Relaxed surfaces of ZrTa2N4 (Cmcm)

Miller indices refer to the conventional cell with roughly a = 3.1 Å, b = 10.1 Å, c = 10.3 Å. A slab's termination, or an adsorbate's site, needn't be the most stable one. Unless it was free, the lattice is the bulk crystal's, which may come from another functional.

A (023) slab with H added as an adsorbate (1 H, 48 N, 24 Ta and 12 Zr atoms), relaxed in r2SCAN with the first 51 atoms held:
85
Lattice="6.0506 0 0 1.5126 18.2721 0 0 0 23.4955" pbc="T T F"
N 1.506 15.109 6.546
N 6.046 17.95 6.701
N 3.018 17.954 6.697
N 6.046 2.466 6.829
N 3.023 2.454 6.851
N 3.016 5.472 7.174
N 6.044 5.494 7.17
N 3.008 8.328 7.522
Ta 2.961 16.149 7.526
Ta 6.1 16.136 7.534
Ta 3.023 0.694 7.594
Ta 6.044 0.72 7.569
Zr 1.514 3.734 7.628
Zr 4.53 3.742 7.626
Ta 1.508 6.809 7.64
Ta 4.535 6.82 7.648
N 6.033 8.362 7.586
N 2.898 11.412 7.598
Zr 1.509 13.272 7.585
Ta 1.548 9.858 7.943
N 6.084 11.283 7.919
Ta 4.408 9.861 7.982
Zr 4.498 12.753 8.314
N 6.033 14.293 8.635
N 2.979 14.318 8.657
N 1.508 16.924 8.835
N 4.529 16.935 8.857
N 1.513 1.278 9.082
N 4.538 1.278 9.082
N 3.025 3.843 9.358
N 6.051 3.843 9.358
N 1.513 6.571 9.575
N 4.538 6.571 9.575
N 1.513 9.531 9.95
N 4.538 9.531 9.95
Ta 3.025 1.932 10.417
Ta 6.051 1.932 10.417
Ta 3.025 11.014 10.38
Ta 6.051 11.014 10.38
Zr 3.025 7.922 10.493
Zr 6.051 7.922 10.493
N 1.513 12.497 10.498
N 4.538 12.497 10.498
Zr 3.025 17.071 10.502
Zr 6.051 17.071 10.502
Ta 1.513 4.789 10.578
Ta 4.538 4.789 10.578
Ta 3.025 13.979 10.615
Ta 6.051 13.979 10.615
N 1.513 15.462 11.046
N 4.538 15.462 11.046
N 3.03 0.133 11.472
N 6.048 0.131 11.47
N 1.518 2.855 11.605
N 4.537 2.862 11.595
N 3.015 5.495 11.882
N 6.068 5.48 11.888
N 1.519 8.065 12.165
N 4.55 8.082 12.151
N 3.072 10.715 12.375
N 6.072 10.685 12.356
Zr 4.587 12.279 12.667
Ta 4.676 15.14 13.015
N 2.989 13.72 13.076
Ta 1.477 15.143 13.062
Zr 3.034 2.973 13.36
Zr 6.054 2.988 13.352
Ta 1.524 6.026 13.429
Ta 4.544 6.035 13.386
Ta 2.979 8.865 13.441
Zr 1.516 11.721 13.405
N 6.18 13.59 13.44
N 3.041 16.625 13.438
Ta 1.517 18.183 13.393
Ta 4.543 18.167 13.385
Ta 6.123 8.853 13.451
N 6.073 16.662 13.512
N 1.521 1.232 13.841
N 4.549 1.258 13.831
N 1.522 4.257 14.136
N 4.541 4.265 14.112
N 3.042 7.037 14.285
N 6.052 7.032 14.29
N 1.523 9.923 14.441
H 4.548 9.469 14.507

A (023) slab (48 N, 24 Ta and 12 Zr atoms), relaxed in r2SCAN with the first 51 atoms held:
84
Lattice="6.0506 0 0 1.5126 18.2721 0 0 0 23.4955" pbc="T T F"
N 1.506 15.109 6.546
N 6.046 17.95 6.701
N 3.018 17.954 6.697
N 6.046 2.466 6.829
N 3.023 2.454 6.851
N 3.016 5.472 7.174
N 6.044 5.494 7.17
N 3.008 8.328 7.522
Ta 2.961 16.149 7.526
Ta 6.1 16.136 7.534
Ta 3.023 0.694 7.594
Ta 6.044 0.72 7.569
Zr 1.514 3.734 7.628
Zr 4.53 3.742 7.626
Ta 1.508 6.809 7.64
Ta 4.535 6.82 7.648
N 6.033 8.362 7.586
N 2.898 11.412 7.598
Zr 1.509 13.272 7.585
Ta 1.548 9.858 7.943
N 6.084 11.283 7.919
Ta 4.408 9.861 7.982
Zr 4.498 12.753 8.314
N 6.033 14.293 8.635
N 2.979 14.318 8.657
N 1.508 16.924 8.835
N 4.529 16.935 8.857
N 1.513 1.278 9.082
N 4.538 1.278 9.082
N 3.025 3.843 9.358
N 6.051 3.843 9.358
N 1.513 6.571 9.575
N 4.538 6.571 9.575
N 1.513 9.531 9.95
N 4.538 9.531 9.95
Ta 3.025 1.932 10.417
Ta 6.051 1.932 10.417
Ta 3.025 11.014 10.38
Ta 6.051 11.014 10.38
Zr 3.025 7.922 10.493
Zr 6.051 7.922 10.493
N 1.513 12.497 10.498
N 4.538 12.497 10.498
Zr 3.025 17.071 10.502
Zr 6.051 17.071 10.502
Ta 1.513 4.789 10.578
Ta 4.538 4.789 10.578
Ta 3.025 13.979 10.615
Ta 6.051 13.979 10.615
N 1.513 15.462 11.046
N 4.538 15.462 11.046
N 3.029 0.132 11.473
N 6.049 0.128 11.471
N 1.517 2.856 11.607
N 4.537 2.863 11.599
N 3.012 5.506 11.881
N 6.07 5.49 11.888
N 4.548 8.07 12.142
N 1.517 8.081 12.164
N 6.098 10.685 12.339
N 3.037 10.707 12.361
Zr 4.572 12.24 12.683
Ta 4.653 15.15 13.019
N 2.992 13.711 13.093
Ta 1.481 15.14 13.058
Zr 3.033 2.969 13.361
Zr 6.052 2.984 13.353
Ta 1.521 6.018 13.421
Ta 4.543 6.041 13.377
Zr 1.517 11.723 13.416
N 6.173 13.594 13.364
N 3.045 16.623 13.444
Ta 1.518 18.182 13.395
Ta 4.545 18.165 13.386
Ta 2.977 8.863 13.464
Ta 6.115 8.853 13.472
N 6.071 16.655 13.514
N 1.521 1.232 13.844
N 4.551 1.256 13.836
N 1.521 4.256 14.138
N 4.539 4.271 14.106
N 3.034 7.049 14.292
N 6.055 7.045 14.295
N 1.519 9.89 14.453

A (023) slab (48 N, 24 Ta and 12 Zr atoms), relaxed in HSE06+D4 with the first 51 atoms held:
84
Lattice="6.0506 0 0 1.5126 18.2721 0 0 0 23.4955" pbc="T T F"
N 1.506 15.109 6.546
N 6.046 17.95 6.701
N 3.018 17.954 6.697
N 6.046 2.466 6.829
N 3.023 2.454 6.851
N 3.016 5.472 7.174
N 6.044 5.494 7.17
N 3.008 8.328 7.522
Ta 2.961 16.149 7.526
Ta 6.1 16.136 7.534
Ta 3.023 0.694 7.594
Ta 6.044 0.72 7.569
Zr 1.514 3.734 7.628
Zr 4.53 3.742 7.626
Ta 1.508 6.809 7.64
Ta 4.535 6.82 7.648
N 6.033 8.362 7.586
N 2.898 11.412 7.598
Zr 1.509 13.272 7.585
Ta 1.548 9.858 7.943
N 6.084 11.283 7.919
Ta 4.408 9.861 7.982
Zr 4.498 12.753 8.314
N 6.033 14.293 8.635
N 2.979 14.318 8.657
N 1.508 16.924 8.835
N 4.529 16.935 8.857
N 1.513 1.278 9.082
N 4.538 1.278 9.082
N 3.025 3.843 9.358
N 6.051 3.843 9.358
N 1.513 6.571 9.575
N 4.538 6.571 9.575
N 1.513 9.531 9.95
N 4.538 9.531 9.95
Ta 3.025 1.932 10.417
Ta 6.051 1.932 10.417
Ta 3.025 11.014 10.38
Ta 6.051 11.014 10.38
Zr 3.025 7.922 10.493
Zr 6.051 7.922 10.493
N 1.513 12.497 10.498
N 4.538 12.497 10.498
Zr 3.025 17.071 10.502
Zr 6.051 17.071 10.502
Ta 1.513 4.789 10.578
Ta 4.538 4.789 10.578
Ta 3.025 13.979 10.615
Ta 6.051 13.979 10.615
N 1.513 15.462 11.046
N 4.538 15.462 11.046
N 3.027 0.117 11.432
N 6.049 0.108 11.42
N 1.521 2.865 11.589
N 4.536 2.87 11.583
N 3.006 5.522 11.856
N 6.078 5.511 11.86
N 1.517 8.083 12.132
N 4.549 8.068 12.11
N 6.077 10.69 12.324
N 3.064 10.723 12.36
Zr 4.578 12.273 12.637
N 3.001 13.738 13.027
Ta 4.69 15.146 12.992
Ta 1.474 15.157 13.027
Zr 3.036 2.983 13.319
Zr 6.053 2.989 13.308
Ta 4.542 6.047 13.327
Zr 1.505 11.74 13.317
N 6.198 13.585 13.335
Ta 1.518 18.21 13.335
Ta 4.54 18.183 13.339
Ta 1.522 6.026 13.387
Ta 6.122 8.846 13.443
Ta 2.971 8.865 13.429
N 3.039 16.651 13.395
N 6.075 16.687 13.436
N 1.522 1.251 13.779
N 4.544 1.272 13.779
N 4.541 4.283 14.047
N 1.522 4.265 14.082
N 3.035 7.065 14.248
N 6.055 7.057 14.256
N 1.516 9.902 14.389

A (023) slab with H added as an adsorbate (1 H, 48 N, 24 Ta and 12 Zr atoms), relaxed in HSE06+D4 with the first 51 atoms held:
85
Lattice="6.0506 0 0 1.5126 18.2721 0 0 0 23.4955" pbc="T T F"
N 1.506 15.109 6.546
N 6.046 17.95 6.701
N 3.018 17.954 6.697
N 6.046 2.466 6.829
N 3.023 2.454 6.851
N 3.016 5.472 7.174
N 6.044 5.494 7.17
N 3.008 8.328 7.522
Ta 2.961 16.149 7.526
Ta 6.1 16.136 7.534
Ta 3.023 0.694 7.594
Ta 6.044 0.72 7.569
Zr 1.514 3.734 7.628
Zr 4.53 3.742 7.626
Ta 1.508 6.809 7.64
Ta 4.535 6.82 7.648
N 6.033 8.362 7.586
N 2.898 11.412 7.598
Zr 1.509 13.272 7.585
Ta 1.548 9.858 7.943
N 6.084 11.283 7.919
Ta 4.408 9.861 7.982
Zr 4.498 12.753 8.314
N 6.033 14.293 8.635
N 2.979 14.318 8.657
N 1.508 16.924 8.835
N 4.529 16.935 8.857
N 1.513 1.278 9.082
N 4.538 1.278 9.082
N 3.025 3.843 9.358
N 6.051 3.843 9.358
N 1.513 6.571 9.575
N 4.538 6.571 9.575
N 1.513 9.531 9.95
N 4.538 9.531 9.95
Ta 3.025 1.932 10.417
Ta 6.051 1.932 10.417
Ta 3.025 11.014 10.38
Ta 6.051 11.014 10.38
Zr 3.025 7.922 10.493
Zr 6.051 7.922 10.493
N 1.513 12.497 10.498
N 4.538 12.497 10.498
Zr 3.025 17.071 10.502
Zr 6.051 17.071 10.502
Ta 1.513 4.789 10.578
Ta 4.538 4.789 10.578
Ta 3.025 13.979 10.615
Ta 6.051 13.979 10.615
N 1.513 15.462 11.046
N 4.538 15.462 11.046
N 3.028 0.124 11.435
N 6.049 0.118 11.425
N 1.52 2.86 11.586
N 4.537 2.866 11.58
N 3.014 5.502 11.863
N 6.07 5.493 11.867
N 1.516 8.072 12.131
N 4.551 8.084 12.12
N 6.048 10.689 12.337
N 3.088 10.727 12.366
Zr 4.584 12.299 12.632
N 3.002 13.749 13.026
Ta 1.474 15.163 13.03
Ta 4.695 15.152 12.99
Zr 3.035 2.993 13.323
Zr 6.054 3.002 13.313
Zr 1.506 11.724 13.33
Ta 1.518 18.213 13.341
Ta 4.543 18.19 13.342
Ta 1.523 6.036 13.396
Ta 4.543 6.05 13.352
Ta 2.972 8.874 13.397
Ta 6.125 8.856 13.413
N 6.2 13.59 13.369
N 3.038 16.655 13.389
N 6.078 16.695 13.444
N 1.523 1.255 13.784
N 4.545 1.278 13.778
N 1.521 4.266 14.087
N 4.542 4.278 14.061
N 3.039 7.05 14.239
N 6.053 7.041 14.248
N 1.52 9.949 14.38
H 4.546 9.481 14.461

A (001) slab (32 N, 16 Ta and 8 Zr atoms), relaxed in r2SCAN with the first 32 atoms held:
56
Lattice="3.0253 0 0 0 10.074 0 0 0 35.5455" pbc="T T F"
N 1.513 0.383 12.636
Zr 1.513 3.786 12.636
N 0 5.42 12.636
Zr 0 8.823 12.636
N 0 2.761 13.991
N 1.513 7.798 13.991
Ta 1.513 1.292 14.468
Ta 0 6.329 14.468
N 0 0 15.205
N 1.513 5.037 15.205
Ta 0 3.745 15.941
Ta 1.513 8.782 15.941
N 1.513 2.276 16.419
N 0 7.313 16.419
Zr 0 1.251 17.773
N 0 4.654 17.773
Zr 1.513 6.288 17.773
N 1.513 9.691 17.773
N 1.513 2.276 19.127
N 0 7.313 19.127
Ta 0 3.745 19.605
Ta 1.513 8.782 19.605
N 0 0 20.341
N 1.513 5.037 20.341
Ta 1.513 1.292 21.077
Ta 0 6.329 21.077
N 0 2.761 21.555
N 1.513 7.798 21.555
N 1.513 0.383 22.909
Zr 1.513 3.786 22.909
N 0 5.42 22.909
Zr 0 8.823 22.909
N 1.513 9.638 7.558
Zr 0 0.927 8.034
N 1.513 2.477 8.522
N 0 7.302 8.968
Ta 1.513 8.578 9.18
Ta 0 3.553 9.558
N 0 9.991 9.997
N 1.513 4.945 10.156
Ta 1.513 1.355 10.698
Ta 0 6.303 10.747
N 1.513 7.733 11.308
N 0 2.742 11.394
N 0 2.696 24.237
N 1.513 7.779 24.151
Ta 1.513 1.266 24.798
Ta 0 6.392 24.848
N 0 9.982 25.39
N 1.513 4.954 25.549
Ta 1.513 8.59 25.987
Ta 0 3.541 26.366
N 1.513 2.265 26.578
N 0 7.514 27.023
Zr 1.513 5.964 27.512
N 0 4.601 27.987

A (001) slab (16 N, 8 Ta and 4 Zr atoms), relaxed in r2SCAN with the first 14 atoms held:
28
Lattice="3.0253 0 0 1.5126 5.037 0 0 0 34.1913" pbc="T T F"
N 1.513 0.383 12.636
Zr 1.513 3.786 12.636
N 3.025 2.761 13.991
Ta 1.513 1.292 14.468
N 0 0 15.205
Ta 3.025 3.745 15.941
N 1.513 2.276 16.419
Zr 3.025 1.251 17.773
N 3.025 4.654 17.773
N 1.513 2.276 19.127
Ta 3.025 3.745 19.605
N 0 0 20.341
Ta 1.513 1.292 21.077
N 3.025 2.761 21.555
N 3.026 4.642 7.527
Zr 3.026 0.966 7.984
N 1.513 2.336 8.78
Ta 3.026 3.725 9.268
N 3.026 0.07 10
Ta 1.514 1.365 10.847
N 3.025 2.796 11.288
N 1.512 0.389 22.905
Zr 1.512 3.806 22.879
N 3.025 2.723 24.201
Ta 1.512 1.209 24.85
N 1.512 4.922 25.46
Ta 3.024 3.545 25.981
N 1.512 2.341 26.564

A (130) slab (40 N, 20 Ta and 10 Zr atoms), relaxed in r2SCAN with the first 26 atoms held:
70
Lattice="6.7797 0 0 0 10.2727 0 0 0 25.7261" pbc="T T F"
Ta 5.512 0.736 10.874
Ta 5.512 4.4 10.874
N 3.408 1.214 11.015
N 3.408 3.922 11.015
Zr 1.635 2.568 11.453
N 6.188 2.568 11.483
Zr 4.53 7.705 12.025
N 6.756 7.705 11.995
N 2.756 6.35 12.463
N 2.756 9.059 12.463
Ta 0.652 5.873 12.604
Ta 0.652 9.537 12.604
N 5.46 0 12.863
N 5.46 5.136 12.863
Ta 3.487 0.736 13.122
Ta 3.487 4.4 13.122
N 1.383 1.214 13.263
N 1.383 3.922 13.263
N 4.163 2.568 13.731
Zr 6.389 2.568 13.701
N 4.731 7.705 14.243
Zr 2.505 7.705 14.273
N 0.731 6.35 14.711
N 0.731 9.059 14.711
Ta 5.407 5.873 14.852
Ta 5.407 9.537 14.852
N 3.968 7.705 7.278
Zr 1.896 7.705 7.755
N 0.015 6.302 7.968
N 0.015 9.107 7.968
Ta 4.736 6.064 8.231
Ta 4.736 9.345 8.231
N 2.69 5.346 8.281
N 2.69 10.063 8.281
Ta 0.834 0.581 8.709
Ta 0.834 4.556 8.709
N 5.383 1.09 8.781
N 5.383 4.046 8.781
N 1.487 2.568 8.929
Zr 3.852 2.568 9.149
N 1.961 7.705 9.78
Zr 6.552 7.705 9.782
N 4.776 6.379 10.24
N 4.776 9.03 10.24
Ta 2.73 5.853 10.372
Ta 2.73 9.556 10.372
N 0.724 0.033 10.611
N 0.724 5.104 10.611
N 3.416 5.169 15.115
N 3.416 10.24 15.115
Ta 1.409 0.716 15.355
Ta 1.409 4.42 15.355
N 6.143 1.243 15.487
N 6.143 3.894 15.487
N 2.179 2.568 15.946
Zr 4.367 2.568 15.944
Zr 0.287 7.705 16.578
N 2.653 7.705 16.797
N 5.536 6.226 16.945
N 5.536 9.183 16.945
Ta 3.305 5.717 17.017
Ta 3.305 9.692 17.017
N 1.45 0.21 17.445
N 1.45 4.927 17.445
Ta 6.183 0.928 17.496
Ta 6.183 4.208 17.496
N 4.124 1.165 17.758
N 4.124 3.971 17.758
Zr 2.244 2.568 17.971
N 0.171 2.568 18.448

A (023) slab (64 N, 32 Ta and 16 Zr atoms), relaxed in r2SCAN with the first 46 atoms held:
112
Lattice="6.0506 0 0 1.5126 18.2721 0 0 0 26.3273" pbc="T T F"
N 1.513 9.531 11.2
N 4.538 9.531 11.2
Ta 3.025 11.014 11.63
Ta 6.051 11.014 11.63
Ta 3.025 1.932 11.667
Ta 6.051 1.932 11.667
Zr 3.025 7.922 11.743
Zr 6.051 7.922 11.743
N 1.513 12.497 11.748
N 4.538 12.497 11.748
Ta 1.513 4.789 11.828
Ta 4.538 4.789 11.828
Zr 3.025 17.071 11.752
Zr 6.051 17.071 11.752
Ta 3.025 13.979 11.865
Ta 6.051 13.979 11.865
N 1.513 15.462 12.296
N 4.538 15.462 12.296
N 3.025 0.15 12.671
N 6.051 0.15 12.671
N 1.513 2.878 12.888
N 4.538 2.878 12.888
N 3.025 5.443 13.164
N 6.051 5.443 13.164
N 1.513 8.008 13.439
N 4.538 8.008 13.439
N 3.025 10.736 13.657
N 6.051 10.736 13.657
N 3.025 13.697 14.031
N 6.051 13.697 14.031
Ta 1.513 6.098 14.499
Ta 4.538 6.098 14.499
Ta 1.513 15.18 14.462
Ta 4.538 15.18 14.462
Zr 3.025 2.965 14.584
Zr 6.051 2.965 14.584
Zr 1.513 12.088 14.575
Zr 4.538 12.088 14.575
N 3.025 16.662 14.58
N 6.051 16.662 14.58
Ta 3.025 8.954 14.66
Ta 6.051 8.954 14.66
Ta 1.513 18.145 14.697
Ta 4.538 18.145 14.697
N 1.513 1.356 15.128
N 4.538 1.356 15.128
N 1.511 15.109 7.796
N 3.025 17.973 7.926
N 6.051 17.972 7.923
N 3.03 2.471 8.103
N 6.046 2.486 8.075
N 3.023 5.483 8.428
N 6.054 5.489 8.423
Ta 3.026 0.701 8.832
Ta 6.05 0.729 8.795
N 3.021 8.369 8.754
N 6.056 8.368 8.761
Ta 2.973 16.156 8.758
Ta 6.105 16.159 8.759
Zr 1.515 3.74 8.885
Zr 4.535 3.76 8.88
Ta 1.513 6.804 8.865
Ta 4.538 6.845 8.88
Zr 1.511 13.313 8.893
N 2.939 11.364 9.111
N 6.136 11.364 9.108
Ta 4.539 9.845 9.245
Ta 1.513 9.886 9.219
Zr 4.538 12.756 9.513
N 3.021 14.349 9.903
N 6.059 14.352 9.912
N 1.513 16.941 10.062
N 4.537 16.956 10.082
N 1.499 1.289 10.317
N 4.552 1.275 10.322
N 3.026 3.868 10.656
N 6.05 3.874 10.654
N 1.513 6.621 10.794
N 4.537 6.621 10.8
N 1.512 4.266 15.533
N 4.538 4.265 15.527
N 3.026 7.013 15.673
N 6.05 7.019 15.671
N 1.527 9.597 16.011
N 4.524 9.611 16.006
N 6.052 12.203 16.246
N 3.025 12.218 16.266
N 1.517 14.81 16.424
N 4.53 14.807 16.416
Zr 6.05 16.403 16.814
Ta 1.512 1 17.108
Ta 4.537 1.042 17.082
N 1.599 17.795 17.216
N 4.452 17.795 17.219
Ta 4.538 4.042 17.447
Zr 1.51 7.147 17.442
Zr 4.541 7.126 17.447
Zr 3.027 15.846 17.435
Ta 1.512 4.083 17.462
Ta 3.026 10.158 17.532
Ta 6.05 10.186 17.496
N 3.02 2.519 17.566
N 6.055 2.518 17.573
Ta 1.565 13.002 17.569
Ta 4.483 13 17.569
N 3.022 5.398 17.905
N 6.053 5.403 17.9
N 6.046 8.416 18.224
N 3.03 8.401 18.252
N 1.513 11.186 18.402
N 4.538 11.187 18.404
N 3.027 14.05 18.532

A (131) slab (40 N, 20 Ta and 10 Zr atoms), relaxed in r2SCAN with the first 27 atoms held:
70
Lattice="6.7797 0 0 2.025 10.5158 0 0 0 25.8294" pbc="T T F"
N 7.484 8.594 11.092
Ta 5.512 9.258 11.503
N 3.408 9.695 11.742
Zr 4.53 5.784 11.921
N 6.756 5.79 11.891
Ta 7.432 3.871 12.094
N 2.756 4.367 12.059
N 5.46 3.096 12.19
N 1.383 1.825 12.321
Ta 3.487 2.321 12.286
N 4.163 0.402 12.489
Zr 6.389 0.408 12.46
N 2.756 7.013 12.638
Ta 7.432 7.45 12.878
N 5.46 8.114 13.288
Ta 3.487 8.778 13.698
N 8.163 9.214 13.938
Zr 2.505 5.303 14.117
N 4.731 5.31 14.087
Ta 5.407 3.39 14.29
N 7.511 3.887 14.255
N 3.435 2.616 14.386
N 6.138 1.344 14.517
Ta 1.462 1.841 14.482
N 4.163 10.437 14.685
Zr 6.389 10.444 14.655
N 7.511 6.533 14.834
N 4.05 6.831 7.389
N 2.716 4.161 7.504
Zr 2.015 6.144 7.622
N 6.757 5.354 7.691
N 5.51 2.847 7.946
Ta 4.772 4.903 7.892
N 1.467 1.539 7.996
Zr 3.448 2.203 8.043
Ta 0.702 3.385 8.056
N 6.744 8.055 8.296
Ta 4.677 8.281 8.555
N 2.787 9.221 8.968
Ta 7.528 9.513 9.326
N 5.472 10.12 9.497
N 2.011 6.306 9.69
Zr 6.613 6.337 9.732
Zr 1.58 0.648 9.885
Ta 2.761 4.326 9.855
N 4.809 4.919 9.881
N 7.474 3.632 10.02
Ta 5.531 2.678 10.114
N 3.423 2.254 10.176
N 6.151 0.851 10.267
N 4.778 7.499 10.425
Ta 2.719 7.927 10.64
Ta 5.515 6.925 15.069
N 3.456 7.65 15.519
Ta 8.276 8.445 15.998
N 6.141 8.792 16.079
Zr 7.239 4.756 16.329
Ta 3.321 2.806 16.371
N 5.497 3.311 16.378
Ta 6.245 1.413 16.527
N 2.745 4.792 16.481
N 4.114 0.918 16.739
N 1.395 2.169 16.66
Zr 4.364 9.936 16.844
N 2.143 10.033 16.893
N 5.507 5.943 17.028
Ta 3.331 6.698 17.25
N 1.421 7.07 17.722
Ta 6.22 7.568 17.726
N 4.385 8.208 18.22
